Relaxed structures: P21/m Ir4Si5(001) on P63mc GaN(10-10)

3 cells of Ir4Si5(001) on 4 of GaN(10-10), with [100] along [1-21-3]; the film is strained by +4.8% and −1.4% in the plane and −0.6% along its normal. The learned potential PET-MAD placed the film on the substrate, for up to three pairs of terminations. DFT then relaxed up to 6 Å on each side of the interface, with the rest of the substrate held and the rest of the film rigid, and the same atoms of each slab alone.

The interface (56 Ga, 24 Ir, 56 N and 30 Si atoms), relaxed in r2SCAN+rVV10:
166
Lattice="3.1824 5.1828 0 -9.5471 5.1828 0 0 0 43.2" pbc="T T F"
N -3.182 3.224 6.583
N 0 3.224 6.583
N -6.364 8.407 6.583
N -3.182 8.407 6.583
Ga -6.366 5.015 6.847
Ga -3.184 5.015 6.847
Ga -0.001 5.015 6.847
Ga -6.366 10.198 6.847
Ga -4.772 2.605 7.388
Ga -1.59 2.605 7.388
Ga 1.593 2.605 7.388
Ga -4.772 7.788 7.388
N -7.957 5.841 7.462
N -4.774 5.841 7.462
N -1.592 5.841 7.462
N 1.591 5.841 7.462
N -4.773 3.223 9.308
N -1.59 3.223 9.308
N 1.592 3.223 9.308
N -4.773 8.406 9.308
Ga -7.957 5.163 9.362
Ga -4.774 5.163 9.362
Ga -1.592 5.163 9.362
Ga 1.59 5.163 9.362
N -0.002 0.646 10.226
Ga -3.181 2.606 10.216
Ga 0.001 2.606 10.216
N -6.367 5.829 10.226
N -3.184 5.829 10.226
N -0.002 5.829 10.226
Ga -6.364 7.788 10.216
Ga -3.181 7.788 10.216
Ga 0 0 12.065
N -3.182 3.23 12.065
N 0 3.23 12.065
Ga -6.365 5.183 12.065
Ga -3.182 5.183 12.065
Ga 0 5.183 12.065
N -6.365 8.413 12.065
N -3.182 8.413 12.065
Ga -4.774 2.591 12.983
Ga -1.591 2.591 12.983
Ga 1.591 2.591 12.983
N -7.956 5.822 12.983
N -4.774 5.822 12.983
N -1.591 5.822 12.983
N 1.591 5.822 12.983
Ga -4.774 7.774 12.983
N -4.774 3.23 14.821
N -1.591 3.23 14.821
N 1.591 3.23 14.821
Ga -7.956 5.183 14.821
Ga -4.774 5.183 14.821
Ga -1.591 5.183 14.821
Ga 1.591 5.183 14.821
N -4.774 8.413 14.821
N 0 0.639 15.739
Ga -3.182 2.591 15.739
Ga 0 2.591 15.739
N -6.365 5.822 15.739
N -3.182 5.822 15.739
N 0 5.822 15.739
Ga -6.365 7.774 15.739
Ga -3.182 7.774 15.739
Ga 0 0 17.577
N -3.182 3.23 17.577
N 0 3.23 17.577
Ga -6.365 5.183 17.577
Ga -3.182 5.183 17.577
Ga 0 5.183 17.577
N -6.365 8.413 17.577
N -3.182 8.413 17.577
Ga -4.774 2.591 18.495
Ga -1.591 2.591 18.495
Ga 1.591 2.591 18.495
N -7.956 5.822 18.495
N -4.774 5.822 18.495
N -1.591 5.822 18.495
N 1.591 5.822 18.495
Ga -4.774 7.774 18.495
N -4.773 3.222 20.328
N -1.597 3.232 20.325
N 1.572 3.232 20.322
Ga -7.962 5.186 20.335
Ga -4.765 5.172 20.322
Ga -1.572 5.18 20.336
Ga 1.597 5.183 20.335
N -4.766 8.419 20.309
Ga -3.181 2.581 21.249
N -6.359 5.821 21.23
N -3.167 5.82 21.236
Ga -6.362 7.773 21.191
Ga -3.187 7.769 21.24
N -0.003 0.655 21.271
Ga -0.022 2.605 21.263
N 0.02 5.812 21.285
N -6.395 8.447 22.968
Ga -0.032 0.021 23.112
N -3.222 3.227 23.056
N -0.038 3.234 23.108
Ga -6.331 5.162 23.051
Ga -3.168 5.165 23.053
Ga 0.073 5.179 23.138
N -3.191 8.41 23.066
N -4.745 5.9 23.895
Ga -7.951 7.764 23.923
N -7.921 5.721 24.01
N -1.555 5.721 24.034
Ga -4.839 7.958 23.999
Ga -1.673 2.739 24.136
N 1.627 5.915 24.122
Ga -1.62 7.78 24.053
Si -4.75 6.017 25.63
Si -1.573 5.054 25.696
Si -7.936 5.226 25.751
Si -1.588 0.862 25.948
Si -7.65 8.158 26.15
Si -4.717 3.057 26.341
Ir -5.317 8.216 26.499
Ir -2.28 3.018 26.742
Ir 0.294 4.433 27.1
Ir 0.429 1.451 27.211
Ir -6.008 4.911 27.153
Ir -2.99 6.213 27.161
Si -0.654 6.465 28.038
Si 2.531 4.66 28.135
Si -3.826 8.149 28.345
Si -0.708 3.017 28.862
Si -3.855 4.781 28.942
Si -7.106 6.469 28.928
Ir -2.928 2.748 29.704
Ir -5.855 8.415 29.721
Ir 0.508 4.95 29.845
Ir 0.182 1 29.866
Ir -6.098 4.491 29.868
Ir -2.573 6.676 29.86
Si 1.433 2.942 30.709
Si -1.69 4.637 30.726
Si -4.854 6.435 30.741
Si -1.668 1.284 31.459
Si -4.85 3.012 31.459
Si -8.033 4.739 31.459
Ir 0.613 1.551 32.557
Ir -2.569 3.279 32.557
Ir 0.302 4.481 32.6
Ir -5.752 5.007 32.557
Ir -2.881 6.209 32.6
Ir -6.063 7.936 32.6
Si 2.556 4.795 33.147
Si -0.626 6.523 33.147
Si -3.808 8.251 33.147
Si -0.756 2.869 34.151
Si -3.938 4.597 34.151
Si -7.12 6.324 34.151
Si 0.694 5.2 34.91
Si -2.489 6.927 34.91
Si -5.671 8.655 34.91
Ir -0.18 0.5 35.257
Ir -3.363 2.227 35.257
Ir -6.545 3.955 35.257
Ir -0.211 3.555 36.306
Ir -3.394 5.282 36.306
Ir -6.576 7.01 36.306
Si 2.062 3.943 36.665
Si -1.12 5.671 36.665
Si -4.302 7.398 36.665

The strained slab of P21/m Ir4Si5(001) alone (24 Ir and 30 Si atoms), relaxed in r2SCAN+rVV10:
54
Lattice="3.1824 5.1828 0 -9.5471 5.1828 0 0 0 24" pbc="T T F"
Si 1.55 3.037 6.564
Si -1.632 4.765 6.567
Si -4.815 6.493 6.565
Si -1.714 1.213 7.292
Si -4.897 2.941 7.291
Si -8.079 4.668 7.291
Ir 0.504 1.466 7.921
Ir -2.68 3.193 7.921
Ir 0.248 4.451 7.901
Ir -5.861 4.921 7.921
Ir -2.935 6.179 7.9
Ir -6.118 7.907 7.9
Si 2.51 4.716 9.023
Si -0.673 6.444 9.024
Si -3.856 8.172 9.023
Si -0.658 3.027 9.737
Si -3.84 4.755 9.737
Si -7.022 6.483 9.736
Ir 0.275 1.018 10.649
Ir -2.908 2.746 10.649
Ir -6.09 4.473 10.649
Ir 0.582 4.948 10.659
Ir -2.6 6.676 10.659
Ir -5.782 8.403 10.659
Si 1.513 2.939 11.568
Si -1.669 4.667 11.568
Si -4.851 6.394 11.568
Si -1.641 1.285 12.291
Si -4.823 3.012 12.291
Si -8.005 4.74 12.291
Ir 0.64 1.552 13.388
Ir -2.542 3.28 13.388
Ir 0.329 4.482 13.431
Ir -5.724 5.007 13.388
Ir -2.853 6.209 13.431
Ir -6.036 7.937 13.431
Si 2.583 4.796 13.979
Si -0.599 6.524 13.979
Si -3.781 8.251 13.979
Si -0.729 2.87 14.983
Si -3.911 4.597 14.983
Si -7.093 6.325 14.983
Si 0.721 5.2 15.742
Si -2.461 6.928 15.742
Si -5.644 8.655 15.742
Ir -0.153 0.5 16.089
Ir -3.335 2.228 16.089
Ir -6.518 3.955 16.089
Ir -0.184 3.555 17.137
Ir -3.366 5.283 17.137
Ir -6.549 7.01 17.137
Si 2.09 3.944 17.497
Si -1.093 5.671 17.497
Si -4.275 7.399 17.497

The interface (56 Ga, 24 Ir, 56 N and 30 Si atoms), relaxed in r2SCAN+rVV10:
166
Lattice="3.1824 5.1828 0 -9.5471 5.1828 0 0 0 43.2" pbc="T T F"
N -3.182 3.224 6.532
N 0 3.224 6.532
N -6.364 8.407 6.532
N -3.182 8.407 6.532
Ga -6.366 5.015 6.795
Ga -3.184 5.015 6.795
Ga -0.001 5.015 6.795
Ga -6.366 10.198 6.795
Ga -4.772 2.605 7.336
Ga -1.59 2.605 7.336
Ga 1.593 2.605 7.336
Ga -4.772 7.788 7.336
N -7.957 5.841 7.41
N -4.774 5.841 7.41
N -1.592 5.841 7.41
N 1.591 5.841 7.41
N -4.773 3.223 9.256
N -1.59 3.223 9.256
N 1.592 3.223 9.256
Ga -7.957 5.163 9.31
Ga -4.774 5.163 9.31
Ga -1.592 5.163 9.31
Ga 1.59 5.163 9.31
N -4.773 8.406 9.256
N -0.002 0.646 10.174
Ga -3.181 2.606 10.164
Ga 0.001 2.606 10.164
N -6.367 5.829 10.174
N -3.184 5.829 10.174
N -0.002 5.829 10.174
Ga -6.364 7.788 10.164
Ga -3.181 7.788 10.164
Ga 0 0 12.013
N -3.182 3.23 12.013
N 0 3.23 12.013
Ga -6.365 5.183 12.013
Ga -3.182 5.183 12.013
Ga 0 5.183 12.013
N -6.365 8.413 12.013
N -3.182 8.413 12.013
Ga -4.774 2.591 12.931
Ga -1.591 2.591 12.931
Ga 1.591 2.591 12.931
N -7.956 5.822 12.931
N -4.774 5.822 12.931
N -1.591 5.822 12.931
N 1.591 5.822 12.931
Ga -4.774 7.774 12.931
N -4.774 3.23 14.769
N -1.591 3.23 14.769
N 1.591 3.23 14.769
Ga -7.956 5.183 14.769
Ga -4.774 5.183 14.769
Ga -1.591 5.183 14.769
Ga 1.591 5.183 14.769
N -4.774 8.413 14.769
N 0 0.639 15.687
Ga -3.182 2.591 15.687
Ga 0 2.591 15.687
N -6.365 5.822 15.687
N -3.182 5.822 15.687
N 0 5.822 15.687
Ga -6.365 7.774 15.687
Ga -3.182 7.774 15.687
Ga 0 0 17.525
N -3.182 3.23 17.525
N 0 3.23 17.525
Ga -6.365 5.183 17.525
Ga -3.182 5.183 17.525
Ga 0 5.183 17.525
N -6.365 8.413 17.525
N -3.182 8.413 17.525
Ga -4.774 2.591 18.443
Ga -1.591 2.591 18.443
Ga 1.591 2.591 18.443
N -7.956 5.822 18.443
N -4.774 5.822 18.443
N -1.591 5.822 18.443
N 1.591 5.822 18.443
Ga -4.774 7.774 18.443
N -4.808 3.23 20.275
N -1.598 3.232 20.272
N 1.617 3.233 20.276
Ga -7.944 5.173 20.268
Ga -4.771 5.182 20.271
Ga -1.591 5.185 20.278
Ga 1.6 5.182 20.277
N -4.778 8.406 20.304
Ga 0.011 2.597 21.145
N 0.019 0.647 21.183
Ga -3.21 2.587 21.157
N -6.365 5.818 21.174
N -3.178 5.811 21.187
N 0.008 5.829 21.177
Ga -6.357 7.768 21.242
Ga -3.2 7.757 21.243
N 0.043 3.297 22.939
N -3.288 3.201 22.981
Ga -6.282 5.139 22.992
Ga -9.491 5.21 23.01
Ga -3.231 5.174 23.038
Ga 0.016 5.23 23.027
N -3.19 8.382 23.112
N -6.389 8.471 23.102
N -4.784 5.947 23.801
N 1.639 5.989 23.83
Ga 1.547 2.63 23.938
Ga -1.601 2.885 23.854
N -7.862 5.82 23.887
N -1.596 5.632 23.978
Ga -1.645 7.57 24
Ga -4.808 7.859 24.159
Si -1.29 1.04 25.506
Si -7.557 5.735 25.648
Si -4.103 3.819 25.874
Ir -1.846 4.312 25.971
Ir -5.12 5.886 25.969
Ir 0.484 2.473 26.217
Ir -5.057 8.878 26.772
Ir -1.868 7.124 26.985
Ir 0.927 5.136 27.212
Si -2.724 2.442 27.422
Si -6.054 4.181 27.362
Si 0.143 0.466 27.461
Si 1.629 2.939 28.244
Si -1.505 4.672 28.246
Si -4.842 6.359 28.22
Si -8.025 4.378 29.084
Si -1.673 0.995 29.24
Si -4.814 2.74 29.159
Ir 0.601 1.254 29.721
Ir -2.928 6 29.736
Ir -2.564 3.051 29.773
Ir -5.807 4.741 29.757
Ir -6.114 7.687 29.762
Ir 0.264 4.246 29.857
Si 2.556 4.529 30.902
Si -0.627 6.256 30.902
Si -3.809 7.984 30.902
Si -0.574 2.871 31.621
Si -3.756 4.599 31.621
Si -6.938 6.327 31.621
Ir 0.354 0.862 32.524
Ir -2.829 2.589 32.524
Ir -6.011 4.317 32.524
Ir 0.651 4.808 32.519
Ir -2.532 6.536 32.519
Ir -5.714 8.263 32.519
Si 1.58 2.797 33.451
Si -1.602 4.524 33.451
Si -4.784 6.252 33.451
Si -1.584 1.119 34.176
Si -4.766 2.846 34.176
Si -7.949 4.574 34.176
Ir 0.436 4.336 35.242
Ir -2.746 6.063 35.242
Ir -5.929 7.791 35.242
Ir 0.664 1.38 35.285
Ir -2.518 3.107 35.285
Ir -5.701 4.835 35.285
Si 2.658 4.602 35.889
Si -0.525 6.33 35.889
Si -3.707 8.058 35.889
Si -0.624 2.809 36.678
Si -3.807 4.536 36.678
Si -6.989 6.264 36.678

The strained slab of P21/m Ir4Si5(001) alone (24 Ir and 30 Si atoms), relaxed in r2SCAN+rVV10:
54
Lattice="3.1824 5.1828 0 -9.5471 5.1828 0 0 0 25.6" pbc="T T F"
Si -1.159 1.635 7.23
Si -7.536 5.265 7.311
Si -4.012 3.953 7.486
Ir 1.087 2.213 7.691
Ir -1.666 3.863 7.71
Ir -5.317 5.865 7.732
Ir -1.871 7.258 8.746
Ir 1.054 5.266 8.784
Ir -5.198 8.744 8.784
Si 0.232 0.573 9.115
Si -2.779 2.385 9.117
Si -6.079 4.149 9.116
Si 1.715 2.938 9.821
Si -1.412 4.731 9.854
Si -4.625 6.443 9.901
Si -1.579 1.013 10.88
Si -4.723 2.783 10.893
Si -7.941 4.476 10.884
Ir 0.676 1.33 11.409
Ir -2.462 3.077 11.424
Ir -5.685 4.806 11.429
Ir -2.793 6.006 11.435
Ir 0.384 4.269 11.478
Ir -6.029 7.74 11.46
Si 2.656 4.552 12.572
Si -0.526 6.28 12.572
Si -3.709 8.007 12.572
Si -0.473 2.895 13.291
Si -3.655 4.622 13.291
Si -6.838 6.35 13.291
Ir 0.454 0.885 14.194
Ir -2.728 2.613 14.194
Ir -5.911 4.34 14.194
Ir 0.751 4.832 14.188
Ir -2.431 6.56 14.188
Ir -5.613 8.287 14.188
Si 1.681 2.821 15.121
Si -1.502 4.548 15.121
Si -4.684 6.276 15.121
Si -1.484 1.142 15.846
Si -4.666 2.87 15.846
Si -7.848 4.598 15.846
Ir 0.536 4.359 16.912
Ir -2.646 6.087 16.912
Ir -5.828 7.814 16.912
Ir 0.764 1.403 16.955
Ir -2.418 3.131 16.955
Ir -5.6 4.858 16.955
Si 2.758 4.626 17.559
Si -0.424 6.354 17.559
Si -3.607 8.081 17.559
Si -0.524 2.832 18.348
Si -3.706 4.56 18.348
Si -6.888 6.288 18.348

The interface (56 Ga, 24 Ir, 56 N and 30 Si atoms), relaxed in r2SCAN+rVV10:
166
Lattice="3.1824 5.1828 0 -9.5471 5.1828 0 0 0 43.2" pbc="T T F"
N -3.182 3.224 6.611
N 0 3.224 6.611
N -6.364 8.407 6.611
N -3.182 8.407 6.611
Ga -6.366 5.015 6.874
Ga -3.184 5.015 6.874
Ga -0.001 5.015 6.874
Ga -6.366 10.198 6.874
Ga -4.772 2.605 7.415
Ga -1.59 2.605 7.415
Ga 1.593 2.605 7.415
Ga -4.772 7.788 7.415
N -7.957 5.841 7.489
N -4.774 5.841 7.489
N -1.592 5.841 7.489
N 1.591 5.841 7.489
N -4.773 3.223 9.335
N -1.59 3.223 9.335
N 1.592 3.223 9.335
N -4.773 8.406 9.335
Ga -7.957 5.163 9.389
Ga -4.774 5.163 9.389
Ga -1.592 5.163 9.389
Ga 1.59 5.163 9.389
Ga -3.181 2.606 10.243
Ga 0.001 2.606 10.243
Ga -6.364 7.788 10.243
Ga -3.181 7.788 10.243
N -0.002 0.646 10.253
N -6.367 5.829 10.253
N -3.184 5.829 10.253
N -0.002 5.829 10.253
Ga 0 0 12.092
N -3.182 3.23 12.092
N 0 3.23 12.092
Ga -6.365 5.183 12.092
Ga -3.182 5.183 12.092
Ga 0 5.183 12.092
N -6.365 8.413 12.092
N -3.182 8.413 12.092
Ga -4.774 2.591 13.01
Ga -1.591 2.591 13.01
Ga 1.591 2.591 13.01
N -7.956 5.822 13.01
N -4.774 5.822 13.01
N -1.591 5.822 13.01
N 1.591 5.822 13.01
Ga -4.774 7.774 13.01
N -4.774 3.23 14.848
N -1.591 3.23 14.848
N 1.591 3.23 14.848
Ga -7.956 5.183 14.848
Ga -4.774 5.183 14.848
Ga -1.591 5.183 14.848
Ga 1.591 5.183 14.848
N -4.774 8.413 14.848
N 0 0.639 15.766
Ga -3.182 2.591 15.766
Ga 0 2.591 15.766
N -6.365 5.822 15.766
N -3.182 5.822 15.766
N 0 5.822 15.766
Ga -6.365 7.774 15.766
Ga -3.182 7.774 15.766
Ga 0 0 17.604
N -3.182 3.23 17.604
N 0 3.23 17.604
Ga -6.365 5.183 17.604
Ga -3.182 5.183 17.604
Ga 0 5.183 17.604
N -6.365 8.413 17.604
N -3.182 8.413 17.604
Ga -4.774 2.591 18.522
Ga -1.591 2.591 18.522
Ga 1.591 2.591 18.522
N -7.956 5.822 18.522
N -4.774 5.822 18.522
N -1.591 5.822 18.522
N 1.591 5.822 18.522
Ga -4.774 7.774 18.522
N -4.782 3.228 20.348
N -1.573 3.243 20.343
N -4.785 8.423 20.35
N 1.604 3.232 20.358
Ga -7.956 5.188 20.358
Ga -4.766 5.177 20.354
Ga -1.597 5.197 20.385
Ga 1.587 5.186 20.364
Ga -3.168 2.596 21.218
Ga -3.205 7.766 21.246
N 0.003 0.639 21.271
Ga 0.015 2.593 21.258
N -6.346 5.827 21.267
N -3.212 5.825 21.317
N 0.003 5.832 21.288
Ga -6.357 7.774 21.283
N -3.151 3.303 23.023
N 0.044 3.261 23.091
Ga -6.359 5.179 23.083
N -6.378 8.375 23.137
N -3.195 8.418 23.061
Ga -6.384 10.322 23.111
Ga -3.193 5.243 23.218
Ga -0.007 5.212 23.182
Ga -1.561 7.756 23.816
Ga -1.568 2.616 23.878
N -7.95 5.69 23.967
N -1.595 5.875 24.013
N 1.612 5.883 23.954
Ga -7.956 7.709 24.026
N -4.845 5.896 24.244
Ga -4.764 7.917 24.177
Si -5.265 5.155 25.825
Ir -7.8 4.756 25.933
Ir -1.357 1.143 26.06
Ir -4.562 2.939 26.213
Si 1.098 1.929 26.262
Si -2.232 3.384 26.311
Si -3.751 7.859 26.994
Si -6.881 9.438 26.989
Si -0.425 5.983 27.08
Si -7.008 5.821 27.878
Si -0.64 2.337 28.013
Si -3.908 4.14 28.056
Ir -1.605 4.387 28.439
Ir -4.788 6.191 28.379
Ir 1.634 2.691 28.514
Ir -5.072 9.105 28.645
Ir 1.323 5.602 28.711
Ir -1.912 7.314 28.715
Si 0.417 0.727 29.705
Si -2.827 2.404 29.715
Si -6.007 4.17 29.691
Si -2.773 5.939 30.448
Si -5.944 7.672 30.406
Si 0.417 4.213 30.451
Ir 1.348 2.209 31.32
Ir -1.835 3.937 31.32
Ir -5.017 5.664 31.32
Ir -1.537 0.965 31.353
Ir -4.72 2.693 31.353
Ir -7.902 4.42 31.353
Si -0.603 5.875 32.234
Si -3.785 7.602 32.234
Si -6.967 9.33 32.234
Si -0.55 2.496 32.957
Si -3.732 4.224 32.957
Si -6.915 5.951 32.957
Ir -1.439 4.51 34.005
Ir -4.621 6.238 34.005
Ir -7.804 7.965 34.005
Ir 1.402 5.68 34.17
Ir -1.781 7.408 34.17
Ir -4.963 9.135 34.17
Si 0.48 0.819 34.623
Si -2.702 2.547 34.623
Si -5.884 4.274 34.623
Si 0.33 4.058 35.651
Si -2.852 5.786 35.651
Si -6.034 7.513 35.651
Si -1.263 1.396 36.453
Si -4.445 3.123 36.453
Si -7.627 4.851 36.453
Ir 1.03 1.841 36.573
Ir -2.152 3.568 36.573
Ir -5.334 5.296 36.573

The strained slab of P21/m Ir4Si5(001) alone (24 Ir and 30 Si atoms), relaxed in r2SCAN+rVV10:
54
Lattice="3.1824 5.1828 0 -9.5471 5.1828 0 0 0 24" pbc="T T F"
Ir -1.225 1.335 6.775
Ir -4.399 3.061 6.773
Ir -7.591 4.782 6.774
Si 1.078 1.774 6.89
Si -2.104 3.507 6.891
Si -5.291 5.225 6.886
Si -0.462 6.044 7.634
Si -3.653 7.772 7.635
Si -6.834 9.496 7.629
Si -0.642 2.382 8.705
Si -3.823 4.11 8.703
Si -7.006 5.835 8.701
Ir 1.625 2.709 9.144
Ir -1.557 4.439 9.143
Ir -4.741 6.165 9.143
Ir 1.294 5.617 9.358
Ir -1.891 7.347 9.356
Ir -5.08 9.076 9.358
Si 0.396 0.72 10.38
Si -2.789 2.444 10.381
Si -5.974 4.171 10.381
Si 0.441 4.238 11.111
Si -2.743 5.966 11.11
Si -5.924 7.693 11.111
Ir -1.509 0.989 12.029
Ir -4.691 2.716 12.029
Ir -1.806 3.96 11.996
Ir -7.874 4.444 12.029
Ir -4.989 5.688 11.996
Ir -8.171 7.415 11.996
Si -0.574 5.898 12.91
Si -3.757 7.626 12.91
Si -6.939 9.353 12.91
Si -0.522 2.52 13.633
Si -3.704 4.247 13.633
Si -6.886 5.975 13.633
Ir -1.411 4.534 14.68
Ir -4.593 6.261 14.68
Ir -7.775 7.989 14.68
Ir 1.43 5.704 14.845
Ir -1.753 7.431 14.845
Ir -4.935 9.159 14.845
Si 0.509 0.843 15.298
Si -2.674 2.57 15.298
Si -5.856 4.298 15.298
Si 0.359 4.082 16.326
Si -2.824 5.809 16.326
Si -6.006 7.537 16.326
Si -1.234 1.419 17.129
Si -4.417 3.147 17.129
Si -7.599 4.874 17.129
Ir 1.059 1.864 17.249
Ir -2.124 3.592 17.249
Ir -5.306 5.319 17.249
